Relaxed surfaces of Al11LiO22Na10 (Cm)

Miller indices refer to the conventional cell with roughly a = 5.5 Å, b = 37.8 Å, c = 5.2 Å, beta = 89.7°. A slab's termination, or an adsorbate's site, needn't be the most stable one. Unless it was free, the lattice is the bulk crystal's, which may come from another functional.

A (010) slab (11 Al, 1 Li, 10 Na and 22 O atoms), relaxed in r2SCAN:
44
Lattice="5.2198 0 0 -0.0375 5.4722 0 0 0 32.6278" pbc="T T F"
O 3.03 4.976 7.548
Na 0.09 5.24 7.551
O 0.913 3 8.053
Al 2.554 3.475 8.083
O 3.516 2.63 9.228
Na 2.745 0.576 9.494
Al 0.038 2.465 9.472
O 0.399 0.763 9.762
O 0.438 3.493 10.864
Al 0.052 5.203 11.158
Na 2.743 3.227 11.36
O 3.576 5.366 11.596
O 1.014 0.284 12.536
Na 0.102 2.331 12.88
Al 2.695 0.408 13.005
O 3.086 2.09 13.409
O 2.926 4.822 14.39
Na 0.149 5.036 14.508
Al 2.563 3.134 14.729
O 0.834 2.937 14.917
O 5.048 0.603 16.314
Al 5.199 2.283 16.314
O 3.425 2.874 16.314
Li 3.303 5.455 16.314
O 0.834 2.937 17.711
Al 2.563 3.134 17.899
Na 0.149 5.036 18.12
O 2.926 4.822 18.238
O 3.086 2.09 19.218
Al 2.695 0.408 19.622
Na 0.102 2.331 19.748
O 1.014 0.284 20.091
O 3.576 5.366 21.032
Na 2.743 3.227 21.267
Al 0.052 5.203 21.47
O 0.438 3.493 21.764
O 0.399 0.763 22.865
Na 2.745 0.576 23.134
Al 0.038 2.465 23.156
O 3.516 2.63 23.4
Al 2.554 3.475 24.545
O 0.913 3 24.574
O 3.03 4.976 25.08
Na 0.09 5.24 25.077

A (110) slab (22 Al, 2 Li, 20 Na and 44 O atoms), relaxed in r2SCAN with the first 37 atoms held:
88
Lattice="5.2198 0 0 -0.0187 19.0613 0 0 0 25.5634" pbc="T T F"
Na 2.741 12.37 10.846
Al 0.033 7.122 10.864
O 3.522 7.445 10.987
O 3.078 3.187 11.059
O 0.384 12.706 11.091
Na 0.095 3.732 11.226
O 0.915 8.602 11.187
Al 2.641 8.939 11.29
Al 5.196 0.333 11.67
Na 2.735 5.437 11.858
O 3.06 16.484 11.896
O 0.832 1.808 12.116
O 0.414 5.888 12.079
Na 0.076 16.009 12.21
O 3.421 0.417 12.251
Al 2.56 2.027 12.282
O 0.814 18.107 12.517
Al 2.542 17.944 12.738
Al 0.014 12.656 12.826
O 3.007 9.512 12.928
O 3.503 12.381 13.036
Na 0.104 9.207 13.256
Na 2.716 14.554 13.301
O 0.896 11.328 13.556
O 0.395 14.184 13.64
Al 0.044 5.831 13.813
Al 2.623 11.035 13.751
O 2.927 2.601 13.904
O 3.561 5.451 14.037
Na 0.142 2.506 14.13
Na 2.722 7.619 14.3
O 2.909 17.854 14.456
O 0.964 4.554 14.564
O 0.366 7.366 14.631
Na 0.123 18.009 14.646
Li 3.299 0.789 14.815
Al 2.651 4.122 14.751
Na 0.101 8.493 7.609
O 3.059 8.699 7.689
O 3.465 11.69 7.781
Al 5.136 11.899 7.925
Na 2.7 13.99 7.97
O 0.896 10.552 8.21
O 0.471 13.455 8.294
Al 2.652 10.203 8.376
Na 0.411 1.503 8.465
O 2.938 1.671 8.527
O 3.545 4.666 8.702
Al 5.194 4.966 8.776
Na 2.745 6.855 8.794
O 3.003 17.05 8.968
Na 0.277 17.222 9.014
O 1.004 3.697 9.127
O 0.416 6.564 9.207
Li 3.325 18.975 9.196
Al 2.716 3.167 9.277
Al 0.064 14.039 9.937
O 5.096 0.068 10.001
O 3.575 14.372 10.059
O 2.994 10.229 10.155
Al 2.708 15.937 10.229
O 1.008 15.432 10.274
Na 0.11 10.506 10.427
Al 0.064 14.664 15.31
O 3.575 15.164 15.417
O 2.993 10.972 15.517
O 4.961 0.921 15.649
Al 2.623 16.583 15.646
O 0.931 16.194 15.667
Na 0.089 11.438 15.786
Al 0.015 7.798 16.343
Al 2.49 9.571 16.34
O 3.485 8.212 16.421
Na 2.694 13.272 16.392
O 2.981 3.868 16.522
O 0.395 13.492 16.524
O 0.84 9.368 16.59
Na 0.014 4.546 16.72
Al 5.025 1.064 17.326
O 3.044 17.308 17.27
Al 2.302 2.615 17.422
O 0.381 6.541 17.441
Na 2.639 6.442 17.592
Na 5.103 16.402 17.624
O 3.215 1.155 17.849
O 0.666 2.537 17.815
Al 2.276 18.686 17.811
O 0.627 18.8 18.151

A (150) slab (33 Al, 3 Li, 30 Na and 66 O atoms), relaxed in r2SCAN with the first 55 atoms held:
132
Lattice="5.2198 0 0 -0.0937 23.3024 0 0 0 28.7941" pbc="T T F"
Na 5.165 11.466 11.681
O 0.226 22.533 11.84
Na 2.547 22.031 11.854
Na 5.128 20.228 12.087
Na 2.61 7.609 12.165
O 0.253 8.021 12.226
Li 3.149 16.077 12.202
O 2.891 19.668 12.192
O 2.895 5.296 12.502
Na -0.009 5.743 12.524
O 4.856 16.438 12.7
O 2.777 14.143 12.813
Na -0.008 14.369 12.909
Na 2.628 1.796 13.001
Na 2.585 10.684 13.324
O 0.272 1.726 13.412
Al 5.077 23.288 13.402
Al 5.103 8.783 13.785
O 0.264 10.515 13.796
O 0.645 18.937 13.769
Al 2.373 19.209 13.814
O 3.374 23.056 13.777
O 3.372 8.637 14.099
Al 5.009 17.425 14.06
O 0.784 4.432 14.218
Al 2.51 4.778 14.153
Al 2.501 13.644 14.48
O 3.233 17.769 14.535
Al 5.122 2.971 14.62
O 3.391 3.315 14.579
O 0.815 13.203 14.647
O 0.777 22.507 14.66
O 3.411 12.193 14.895
O 0.765 7.947 15.049
Al 5.114 11.765 14.999
O 2.74 20.471 14.983
Al 2.463 22.211 15.027
Na -0.045 20.493 15.228
O 2.876 6.047 15.337
Al 2.492 7.777 15.358
O 0.645 16.678 15.408
O 2.891 14.952 15.612
Al 2.373 16.637 15.679
Na 5.193 5.929 15.769
Na 5.128 14.678 16.111
Na 2.603 1.942 16.284
O 0.283 2.443 16.27
Na 5.184 0.138 16.517
Na 2.572 10.822 16.595
Li 3.111 19.29 16.632
O 2.854 22.881 16.622
O 0.216 11.234 16.656
O 2.857 8.509 16.932
Na 5.174 8.956 16.954
O 4.818 19.651 17.13
Na 2.672 18.609 7.405
Na 0.076 16.817 7.45
O 0.428 19.168 7.494
O 3.106 16.517 7.843
Li 3.279 12.405 7.964
Na 0.409 11.018 8.192
O 4.928 13.026 8.206
O 2.796 10.646 8.362
Na 2.438 21.549 8.49
Na 2.445 8.273 8.569
Al -0.061 19.915 8.956
O 0.242 21.716 9.019
O 0.768 15.596 9.253
Al 2.488 15.957 9.336
O 0.369 7.389 9.373
O 3.434 19.783 9.38
Al 5.096 14.108 9.516
O 3.416 5.404 9.665
Al 5.046 5.831 9.688
O 0.766 1.194 9.803
O 3.428 0.086 10.093
Al 2.407 1.421 10.056
Al 2.585 10.47 10.071
O 3.346 14.486 10.077
Al 5.07 22.943 10.132
O 0.881 10.024 10.255
O 0.813 19.282 10.344
O 0.786 4.752 10.605
Al 5.144 8.655 10.592
O 3.434 8.958 10.557
O 2.723 17.178 10.635
Al 2.497 18.92 10.606
Na 0.015 17.155 10.695
O 2.855 2.839 10.916
Al 2.513 4.596 10.91
O 0.714 13.424 10.942
Na 5.156 2.711 11.241
O 2.962 11.735 11.229
Al 2.438 13.434 11.23
O 2.725 17.433 17.235
Na 5.122 17.53 17.33
Na 2.518 5.078 17.462
Al 5.088 3.163 17.841
Na 2.58 13.831 17.755
O 0.237 4.896 17.869
O 3.353 3.018 18.142
Al 5.088 11.993 18.223
O 0.276 13.713 18.172
O 0.591 22.184 18.301
Al 2.332 22.411 18.255
O 3.357 11.815 18.437
Al 4.969 20.61 18.509
Al 2.509 8.098 18.635
Al 4.987 6.304 18.739
O 0.781 7.641 18.743
Al 2.481 16.776 18.867
O 3.342 6.542 18.959
O 0.792 16.436 19.014
O 3.176 20.958 18.97
O 0.724 2.286 19.101
Al 2.405 2.032 19.166
O 3.442 15.393 19.237
O 2.892 0.415 19.376
Al 5.152 14.922 19.419
O 0.772 11.168 19.483
O 2.912 9.327 19.747
Al 2.25 19.618 19.676
Al 2.525 11.105 19.838
Na 5.116 0.257 19.919
O 0.61 19.944 19.896
O 2.969 18.134 19.974
Na 5.083 9.368 20.341
Na 4.931 17.174 20.861
Na 2.591 14.106 21.13
O 0.252 14.612 21.078
O 2.97 11.876 21.298
Na -0.018 12.413 21.435

A (130) slab (33 Al, 3 Li, 30 Na and 66 O atoms), relaxed in r2SCAN with the first 51 atoms held:
132
Lattice="5.2198 0 0 -0.0562 20.5724 0 0 0 29.4737" pbc="T T F"
O 0.89 10.126 11.733
Na 0.067 8.036 11.854
Al 2.576 9.758 12.028
O 0.803 15.326 12.428
Al 2.529 15.678 12.439
Al 5.14 13.812 12.506
O 3.409 14.157 12.54
Na 2.66 1.051 12.901
Al 5.122 19.668 12.942
Li 3.224 6.56 12.967
O 2.852 4.54 13.146
O 3.391 19.458 13.217
O 0.339 0.784 13.325
Na 0.067 4.739 13.289
O 4.931 6.805 13.531
O 2.966 10.069 13.73
Na -0.017 10.637 13.748
Na 2.622 12.449 13.909
O 2.895 16.662 13.868
O 0.301 12.942 14.003
O 0.784 18.579 13.996
Na -0.009 16.454 14.265
Al 2.51 18.347 14.261
O 0.89 3.227 14.735
Al 2.576 3.693 14.668
Al 5.189 1.746 14.769
O 3.486 2.187 14.76
Al 5.084 7.475 15.071
O 0.72 9.015 15.113
Al 2.448 9.271 15.215
O 3.308 7.709 15.609
Al 5.152 13.343 15.691
Na 2.61 15.197 15.69
O 3.448 13.036 16.007
O 2.876 18.722 15.956
Na 2.647 0.482 16.125
O 2.966 4.727 16.055
O 0.253 15.04 16.075
Na -0.027 19.154 16.074
O 0.72 6.456 16.226
O 0.291 0.871 16.273
Na 5.203 4.352 16.483
Al 2.448 6.357 16.483
O 2.815 10.251 16.629
O 0.852 12.309 16.751
Na 0.03 10.22 16.872
Al 2.538 11.942 17.046
O 0.765 17.509 17.446
Al 5.103 15.996 17.523
Al 2.492 17.861 17.456
O 3.372 16.34 17.557
O 0.636 13.303 7.347
O 3.275 12.025 7.492
Al 4.941 11.941 7.815
Al 2.278 13.372 7.77
Na 2.425 20.289 7.771
Na 5.078 7.101 8.012
O 2.857 2.27 8.103
Na 0.439 2.682 8.079
Li 3.331 4.056 8.146
O 3.375 17.33 8.218
O 0.333 19.346 8.331
O 4.985 4.752 8.386
Al 4.995 17.76 8.427
O 3.079 7.817 8.667
Na 2.553 9.894 8.899
O 2.777 14.536 8.9
O 0.392 10.943 8.983
O 0.75 16.536 9.099
Al 2.475 16.274 9.272
Na 5.069 14.543 9.471
Al 2.641 1.615 9.688
O 3.484 0.042 9.811
O 0.93 1.155 9.78
Al 5.14 20.305 9.806
Al 5.141 5.28 10.022
O 0.786 6.801 10.098
Al 2.52 7.102 10.121
O 3.378 5.506 10.577
Al 5.17 11.141 10.708
Na 2.571 12.94 10.847
O 2.947 16.542 10.938
O 3.463 10.883 10.969
O 0.252 12.881 11.025
O 3.052 2.576 11.093
Na 2.586 18.982 11.121
O 0.778 4.248 11.159
O 0.249 19.275 11.224
Na -0.045 17.077 11.38
Al 2.5 4.204 11.47
Na 0.025 2.231 11.554
O 2.836 8.084 11.605
Li 3.275 8.688 17.861
Al 5.167 1.288 17.973
Na 2.655 3.169 17.965
O 3.435 1.077 18.171
O 0.337 2.999 18.249
O 2.817 6.773 18.161
Na 0.03 6.904 18.348
O 4.901 9.049 18.642
O 2.855 12.195 18.788
Na 5.143 12.819 18.845
Na 2.541 14.823 18.841
O 2.901 18.868 18.814
O 0.852 0.203 18.987
O 0.216 15.049 18.992
Na -0.041 18.692 19.302
Al 2.533 20.551 19.286
Al 2.58 5.794 19.65
O 3.545 4.374 19.735
O 0.892 5.413 19.745
Al 0.026 3.835 19.797
Al 5 9.674 20.207
Al 2.371 11.498 20.331
O 0.638 11.21 20.383
O 3.222 9.912 20.735
Al 5.118 15.693 20.674
O 2.999 0.236 20.944
O 0.379 17.289 20.929
O 3.026 6.949 20.968
Al 2.293 8.455 21.041
O 3.376 15.368 20.956
Na 2.579 17.976 21.004
Na 0.073 0.714 21.168
Na 2.695 2.52 21.232
O 0.376 2.947 21.215
O 0.635 8.598 21.338
Na 5.109 6.25 21.559
Al 2.351 14.222 21.61
O 2.839 12.573 21.65
O 0.687 14.435 21.723
Na 5.054 12.431 22.125

A (021) slab (33 Al, 3 Li, 30 Na and 66 O atoms), relaxed in r2SCAN with the first 58 atoms held:
132
Lattice="5.4723 0 0 -2.7004 19.5728 0 0 0 29.6508" pbc="T T F"
O 3.519 11.773 11.637
O 2.103 1.982 11.713
O 0.285 9.977 11.687
Al 2.492 13.212 11.694
Na 3.219 4.107 11.952
O 0.782 12.822 11.958
Na -0.37 14.848 12.179
Na 0.476 5.849 12.441
O -0.101 3.595 12.683
Na 2.328 16.401 12.677
Al 3.16 7.551 12.808
O -2.096 18.227 12.82
O 3.045 14.287 12.951
Al -0.417 18.183 12.979
O 2.639 5.934 13.27
O -0.612 7.771 13.26
Al 0.423 9.21 13.267
O 0.23 16.608 13.436
O 2.125 8.789 13.542
Na 5.029 0.294 13.636
Na 3.212 10.858 13.827
Na 2.331 1.882 14.008
O 0.23 19.298 14.18
Na 0.483 12.603 14.303
Al -0.28 3.534 14.432
O -0.097 10.359 14.495
Al 3.157 14.275 14.698
O 3.482 3.733 14.859
Al 2.459 5.181 14.857
O 0.273 1.966 14.957
O 0.747 4.798 15.123
Al 0.413 15.961 15.051
O 2.635 12.667 15.193
O -0.633 14.549 15.19
O 2.099 15.537 15.326
Na -0.347 6.816 15.402
Na 2.389 8.507 15.87
Al 0.413 19.023 15.898
O 2.985 6.313 16.089
Al -0.277 10.189 16.242
Li 2.737 17.291 16.202
O 0.146 17.263 16.302
O 2.099 19.246 16.353
Al 0.385 1.078 16.462
O 2.067 0.59 16.744
O 0.249 8.585 16.718
O 3.484 10.381 16.668
Al 2.456 11.82 16.725
Na 3.183 2.715 16.983
O 0.746 11.43 16.988
Na -0.406 13.456 17.21
Na 0.44 4.457 17.471
O -0.137 2.203 17.714
Na 2.292 15.009 17.708
Al 3.124 6.159 17.839
O -2.132 16.835 17.851
O 3.009 12.895 17.981
Al -0.453 16.791 18.009
Na 0.556 6.705 7.281
O 0.769 0.148 7.489
O 0.188 4.64 7.713
Na 2.562 17.727 7.661
Na -0.019 15.761 7.778
O 3.224 15.51 7.899
Na 5.082 1.911 8.133
Al -0.465 19.506 8.235
O 2.522 7.164 8.308
O 0.315 17.984 8.396
Na 3.515 13.035 8.548
Na 2.17 3.365 8.609
O -0.6 8.852 8.746
Al 3.18 8.565 9.003
O 2.133 9.933 9.024
O 3.034 1.17 9.13
Al 0.449 10.157 9.085
Al -0.232 4.692 9.365
O -0.191 11.67 9.446
Al 3.223 15.674 9.637
Al 2.426 6.243 9.801
O 0.28 3.131 9.913
O 3.554 4.957 9.89
Al 0.5 17.366 10.068
O 0.784 5.924 10.249
O -0.585 16.027 10.187
O 2.2 17.012 10.231
O 2.742 14.112 10.254
Na -0.109 7.842 10.747
Al 3.195 0.896 10.893
O 3.028 7.731 10.876
Al -0.276 11.673 11.227
O 0.163 18.699 11.242
Li 2.78 18.689 11.208
Na 2.477 9.978 11.291
O 4.841 1.006 11.437
Al 0.417 2.414 11.464
O -0.632 6.414 18.235
O 2.571 4.552 18.28
Al 0.429 7.827 18.321
O 0.203 15.195 18.373
O 2.129 7.464 18.455
Na 2.214 18.515 18.524
Na 3.281 9.337 18.795
Na 2.353 0.567 19.214
O 0.186 17.941 19.175
Na 0.388 11.268 19.276
Al 5.159 2.151 19.461
O -0.059 9.051 19.514
Al 3.103 12.978 19.735
O 3.477 2.38 19.86
Al 2.44 3.843 19.935
Al 0.345 14.628 20.038
O 0.15 0.534 20.072
O 0.709 3.393 20.161
O -0.663 13.16 20.188
O 2.075 14.283 20.311
Na -0.322 5.6 20.429
O 2.583 11.407 20.362
Li 3.137 15.863 20.932
Al 0.353 17.498 20.89
O -0.326 15.878 21.06
O 3.109 4.835 21.161
O 2.101 17.574 21.246
Al -2.226 18.838 21.165
Al -0.329 8.726 21.282
Al 2.164 10.116 21.399
O 3.415 9.024 21.613
O 0.294 7.235 21.734
O -0.655 18.652 21.739
Na 2.457 6.805 21.849
Na 4.512 3.381 21.943
O 0.57 10.163 21.964
Na -0.552 12.023 22.1

A (041) slab (33 Al, 3 Li, 30 Na and 66 O atoms), relaxed in r2SCAN with the first 49 atoms held:
132
Lattice="5.4723 0 0 -2.6647 21.5599 0 0 0 28.4287" pbc="T T F"
Al 3.122 15.569 11.724
O -0.669 15.029 11.885
O -0.168 3.492 11.977
Na 2.389 21.395 12.032
O 3.305 11.534 12.184
Na 0.411 5.719 12.314
Al -0.489 11.454 12.328
O 0.158 9.816 12.406
Na 0.447 17.039 12.613
O 0.249 20.746 12.583
Na 2.318 1.37 12.882
Al 3.086 7.253 13.088
O 2.564 5.574 13.195
O 2.6 16.37 13.204
Na 2.257 12.938 13.361
Na -2.296 18.619 13.494
Al -0.349 2.919 13.637
O -0.705 7.404 13.631
O 0.178 1.249 13.725
Al 0.342 8.81 13.825
O 0.158 12.258 13.757
O 2.027 8.333 13.994
O 3.412 3.007 14.095
Na -0.441 14.395 14.092
Al 0.388 20.188 14.249
O -0.132 18.508 14.321
Al 2.385 4.393 14.487
O 0.674 3.952 14.652
O 2.089 20.296 14.74
Al 2.42 15.903 14.891
O 2.974 14.255 15.035
Al 0.316 0.134 15.082
Na -0.477 5.87 15.34
O 0.074 9.784 15.346
Li 2.666 9.835 15.254
O -0.647 21.22 15.251
Al 0.342 11.59 15.364
O 0.71 15.997 15.352
Al -0.313 17.406 15.688
O 2.027 11.7 15.857
O -2.025 16.971 15.857
Na 3.105 1.606 16.011
O 2.938 5.145 15.959
Na 2.221 7.264 16.186
Al 3.086 13.041 16.291
O 5.268 0.965 16.544
O -0.705 12.501 16.452
Na 2.354 18.868 16.599
O 3.269 9.006 16.751
Na 1.221 7.308 7.029
Na 4.842 3 7.33
O 0.172 5.49 7.313
O -1.317 15.561 7.39
O 3.039 1.861 8.019
O -0.394 12.588 7.999
Al -0.462 14.289 8.02
Na 0.636 19.875 7.985
Na 2.144 3.987 8.174
Na 2.311 16.351 8.188
O 2.498 18.885 8.626
O 2.485 8.276 8.656
Al 3.026 9.867 8.899
Al -0.261 5.401 8.979
Na -2.286 21.08 9.101
Al 0.204 11.535 9.226
O 0.165 3.728 9.292
O -0.809 10.103 9.257
O 1.915 11.091 9.276
O 0.565 14.865 9.294
Na -0.561 16.938 9.319
O 3.496 5.628 9.451
Al 3.102 1.214 9.616
O -0.103 21.048 9.74
Al 2.431 6.943 9.871
O 0.749 6.458 10.057
O 4.775 1.19 10.279
Al 2.402 18.44 10.297
O 2.966 16.772 10.483
Al 0.356 2.58 10.552
Na -0.358 8.352 10.635
Li 2.608 12.407 10.731
O 2.05 2.12 10.759
O 0.14 12.376 10.855
Al 0.486 14.175 10.879
O 0.701 18.496 10.855
Al -0.293 19.935 11.098
Na 3.186 4.103 11.233
O -2.01 19.497 11.307
O 2.982 7.707 11.386
O 2.102 14.169 11.518
Na 2.26 9.767 11.782
Na 0.35 3.21 16.771
Al -0.509 8.906 16.847
O 0.127 7.264 16.921
Na 0.48 14.431 17.057
O 0.136 18.234 17.216
Na -0.2 20.576 17.356
Al 3.042 4.707 17.629
O 2.456 3.062 17.656
Na 2.116 10.492 17.788
O 2.592 13.728 17.843
Na 3.094 15.977 18.026
Al 5.219 0.496 18.246
O 4.729 4.809 18.237
O 0.101 9.712 18.295
Al 0.273 6.258 18.361
O -2.422 20.335 18.362
O 2.035 5.91 18.55
O 3.55 0.644 18.786
Na -0.496 11.782 18.786
Li 3.05 7.634 18.917
Al 0.426 17.7 18.86
O -0.181 16.062 19.003
Al 2.512 2.102 19.115
O 2.154 17.755 19.17
O 0.902 1.32 19.285
Al -2.123 18.936 19.253
Al 2.347 13.294 19.546
O -0.447 7.238 19.649
O 2.8 11.605 19.748
Al 0.245 8.858 19.846
O 0.637 13.476 19.857
O -0.544 18.813 19.873
Al -0.504 14.706 19.985
Na -0.227 3.106 20.106
O 2.004 8.859 20.171
Na -0.373 21.168 20.329
O 3.378 14.4 20.416
O 3.015 3.059 20.45
Na 3.206 5.283 20.462
Al 3.126 10.105 20.497
O -0.76 9.779 20.947

A (061) slab (33 Al, 3 Li, 30 Na and 66 O atoms), relaxed in r2SCAN with the first 49 atoms held:
132
Lattice="5.4723 0 0 -2.629 24.5164 0 0 0 27.5886" pbc="T T F"
O -0.101 1.338 11.641
Na 3.248 10.826 11.649
O 3.021 5.753 11.846
Na -0.334 15.14 11.784
O -0.061 10.096 12.053
Na -0.298 23.749 12.146
Na 0.476 3.493 12.345
O 3.081 14.313 12.257
Li 2.809 19.052 12.438
Na 2.425 7.843 12.547
O 0.217 18.985 12.519
Na 0.518 12.222 12.799
Na 2.364 16.352 12.875
Al 0.485 20.756 12.873
O -2.356 23.436 13.046
O 2.639 3.23 13.137
Al 5.192 0.565 13.211
Al 3.16 4.894 13.379
O 0.285 7.567 13.352
O 2.17 20.772 13.378
Al -0.242 9.224 13.577
O 2.671 11.915 13.638
O 3.482 0.571 13.682
O 0.265 16.23 13.652
Al 3.193 13.585 13.845
O 3.412 17.959 13.755
O 4.861 4.909 13.881
Al -0.382 17.854 13.881
O 3.519 9.225 14.044
O -0.562 21.448 14.111
Al -2.244 22.009 14.054
Al 2.459 1.893 14.275
O 0.747 1.434 14.36
O -0.598 13.632 14.407
Al 0.423 6.218 14.478
O 2.125 5.722 14.556
Al 2.492 10.514 14.686
O 0.782 10.05 14.767
O 2.134 14.477 14.936
Al 0.449 14.977 14.859
Na 2.364 19.119 15.172
Na 0.554 23.288 15.201
Na 5.125 3.16 15.442
O 0.265 18.378 15.435
Na 3.212 7.492 15.665
O 2.707 22.52 15.657
Na -0.37 11.806 15.8
O 2.985 2.419 15.862
O -0.097 6.762 16.069
Na -0.701 10.522 7.349
Na 3.431 14.755 7.614
O 3.025 9.21 7.794
Na -0.269 18.171 7.883
O -0.286 13.442 7.982
Na 0.942 7.627 8.108
O 3.176 17.413 8.099
O 0.517 22.253 8.609
Li 2.54 22.371 8.563
Na 2.345 11.115 8.746
Na 2.497 19.414 8.931
O 0.325 2.215 8.966
Na 0.565 15.263 9.04
O 2.676 6.68 9.154
Al 3.273 8.342 9.285
O 0.237 10.933 9.329
Al 0.604 23.788 9.322
Al -0.219 3.719 9.476
Al -0.314 12.601 9.506
O -1.967 21.223 9.495
O 2.268 24.063 9.474
O 0.336 19.484 9.577
O 3.607 3.972 9.739
O 2.707 15.211 9.683
Al -0.281 21.108 9.747
O -0.507 8.266 9.822
Al 3.248 16.87 9.757
Al 0.436 0.86 10.024
O 2.111 0.263 10.108
O 3.49 12.487 10.109
Al 2.557 5.319 10.205
O 0.862 4.751 10.287
O -0.521 16.941 10.335
O 2.187 9.142 10.5
Al 0.468 9.596 10.458
O 0.766 13.424 10.687
Al 2.503 13.802 10.706
O 2.223 17.856 10.845
Al 0.509 18.271 10.853
Na 3.136 2.188 11.124
Na 2.574 22.151 11.236
Na -0.293 6.558 11.34
O 0.275 21.689 11.362
O 3 10.994 16.282
Li 2.943 15.762 16.435
Na -0.329 20.211 16.415
Na 0.375 0.088 16.512
O 0.121 15.69 16.473
Na 2.476 4.525 16.629
Na 0.416 8.911 16.939
Al 0.578 17.39 16.864
Na 2.377 13.145 16.982
O 2.321 17.462 17.05
O 3.023 20.106 17.239
O 0.085 24.44 17.157
Al 2.55 21.751 17.28
Al 3.175 1.602 17.417
O 0.26 4.287 17.403
Al -0.268 5.955 17.635
O 2.68 8.622 17.697
O 0.212 13.042 17.715
O 4.868 1.648 17.831
O 0.853 21.782 17.832
Al 3.15 10.322 17.901
O 3.369 14.75 17.853
Al -0.417 14.719 18.041
O -0.379 18.32 18.019
Al -0.284 23.021 18.023
O 3.505 5.956 18.05
Al 3.323 18.513 18.064
Al 0.55 2.817 18.204
O -0.634 10.386 18.332
O -1.919 22.779 18.287
Al 2.368 7.145 18.456
O 2.136 2.402 18.551
Al 0.487 11.634 18.61
O 0.768 6.754 18.771
O 2.067 11.166 18.949
Na 1.059 19.664 19.246
O 0.232 15.501 19.398
Na 2.322 15.947 19.351
O 2.822 18.37 19.702
Na -0.658 17.274 20.177
